Relaxed structures from a DFT study of HfCp(NMe2)3 adsorbed on chlorinated rutile TiO2(110), with 2.6 terminal Cl and 2.6 bridging Cl per nm²

They can include metastable forms and reference structures, such as a clean host or a free molecule. Learned potentials proposed many of the starting structures, and made any amorphous part.

A slab (C11Cl6H35HfN3O75Ti36, net moment 0.7 μB), relaxed in r2SCAN+rVV10 with the first 54 atoms held:
167
Lattice="10.9719 0 0 3.3121 10.4601 0 0 0 35" pbc="T T F"
H 0.694 0.504 5
H 3.074 2.247 5
H 5.455 3.991 5
H 7.835 5.734 5
H 10.216 7.477 5
H 12.597 9.221 5
H 6.2 1.511 5.433
O 2.484 1.582 5.391
O 4.865 3.325 5.391
H 8.581 3.255 5.433
H 10.962 4.998 5.433
O 7.245 5.068 5.391
H 2.371 6.741 5.433
O 9.626 6.812 5.391
H 4.751 8.485 5.433
O 12.007 8.555 5.391
H 7.132 10.228 5.433
O 3.415 10.299 5.391
O 6.676 0.872 6.001
O 9.057 2.615 6.001
O 11.438 4.358 6.001
O 2.846 6.102 6.001
O 5.227 7.845 6.001
O 7.608 9.588 6.001
Ti 0 0 7.27
Ti 5.486 0 7.27
O 9.032 0.152 7.27
O 4.321 1.591 7.27
Ti 2.381 1.743 7.27
Ti 7.867 1.743 7.27
O 11.413 1.895 7.27
O 6.701 3.335 7.27
Ti 4.761 3.487 7.27
Ti 10.247 3.487 7.27
O 2.821 3.639 7.27
O 9.082 5.078 7.27
Ti 1.656 5.23 7.27
Ti 7.142 5.23 7.27
O 5.202 5.382 7.27
O 11.463 6.821 7.27
Ti 4.037 6.973 7.27
Ti 9.523 6.973 7.27
O 7.583 7.125 7.27
O 2.871 8.565 7.27
Ti 6.417 8.717 7.27
Ti 11.903 8.717 7.27
O 9.963 8.869 7.27
O 5.252 10.308 7.27
O 6.676 0.872 8.538
O 9.057 2.615 8.538
O 11.438 4.358 8.538
O 2.846 6.102 8.538
O 5.227 7.845 8.538
O 7.608 9.588 8.538
O 0.028 0.002 9.283
O 2.414 1.745 9.315
O 4.756 3.453 9.306
O 7.162 5.22 9.285
O 9.549 6.974 9.301
O 11.906 8.704 9.294
Ti 5.904 4.31 10.444
Ti 13.106 9.577 10.377
O 8.627 0.711 10.535
Ti 1.287 0.925 10.495
Ti 6.694 0.853 10.544
O 10.998 2.454 10.541
Ti 9.07 2.624 10.529
O 7.136 2.753 10.544
O 2.416 4.204 10.547
O 9.504 4.493 10.543
O 4.799 5.947 10.529
Ti 2.855 6.099 10.539
Ti 8.357 6.117 10.474
O 11.893 6.249 10.535
O 7.181 7.688 10.535
O 3.297 7.994 10.531
O 9.566 9.439 10.548
Ti 7.609 9.591 10.505
O 5.687 9.733 10.541
O 4.762 1.01 10.573
Ti 11.463 4.348 10.571
Ti 5.232 7.835 10.631
Ti 10.676 7.79 10.614
Ti 3.595 2.619 10.733
O 4.796 3.499 11.845
O 7.163 5.213 11.77
O 9.538 6.966 11.832
O 11.93 8.719 11.836
O 14.277 10.443 11.792
O 2.377 1.721 11.862
O 11.467 4.368 12.5
O 2.847 6.109 12.497
O 5.223 7.849 12.539
O 7.612 9.574 12.501
O 6.713 0.876 12.576
O 9.067 2.593 12.566
Ti 7.158 5.226 13.535
Ti 11.905 8.723 13.645
Ti 3.326 10.453 13.559
Ti 7.887 1.756 13.669
O 11.4 1.863 13.844
O 6.739 3.348 13.839
Ti 10.409 3.581 13.835
O 9.081 5.076 13.803
O 5.256 5.392 13.778
Ti 3.937 6.9 13.796
O 7.58 7.089 13.789
Ti 6.471 8.739 13.795
O 5.216 10.274 13.833
O 9.051 0.151 13.886
O 4.331 1.602 13.875
O 2.848 3.596 13.871
O 11.471 6.865 13.905
O 2.874 8.586 13.882
O 9.995 8.868 13.869
Ti 8.686 10.39 13.862
Ti 2.384 1.729 14.026
Ti 4.785 3.517 14.005
Ti 1.696 5.236 13.959
Ti 9.527 6.951 13.989
O 11.472 4.374 15.03
O 2.89 6.08 15.015
O 7.59 9.562 14.991
Cl 6.648 0.844 15.642
Cl 5.31 7.763 15.646
Cl 9.072 2.729 15.656
Cl 4.886 3.716 16.237
Cl 9.342 6.878 16.239
H 11.088 9.031 16.175
Cl 2.245 1.596 16.263
H 9.694 0.445 16.497
C 12.079 8.869 16.581
C 13.072 9.87 16.805
H 11.996 6.736 17.19
C 12.533 7.672 17.183
C 3.159 9.278 17.524
H 8.562 9.937 17.747
C 2.817 7.927 17.773
H 4.069 9.774 17.826
H 6.163 1.729 18.215
H 3.431 7.205 18.291
H 10.023 1.633 18.613
H 9.252 8.552 18.608
C 9.052 9.623 18.68
N 10.271 10.363 18.92
Hf 12.114 9.402 19.026
C 6.712 1.318 19.073
H 7.646 1.871 19.181
H 12.513 6.065 19.36
H 8.33 9.785 19.494
H 0.529 1.454 19.566
C 10.402 1.459 19.624
H 6.098 1.51 19.967
H 10.938 5.845 20.137
N 9.89 0.221 20.182
H 10.107 2.322 20.236
C 11.899 6.376 20.202
N 11.704 7.807 20.209
H 12.392 6.041 21.125
H 9.926 7.757 21.364
C 10.926 8.213 21.372
H 10.788 9.3 21.398
H 3.86 10.409 21.496
C 13.732 10.441 21.505
H 13.371 9.492 21.901
H 10.126 0.779 22.204
H 11.422 7.918 22.307
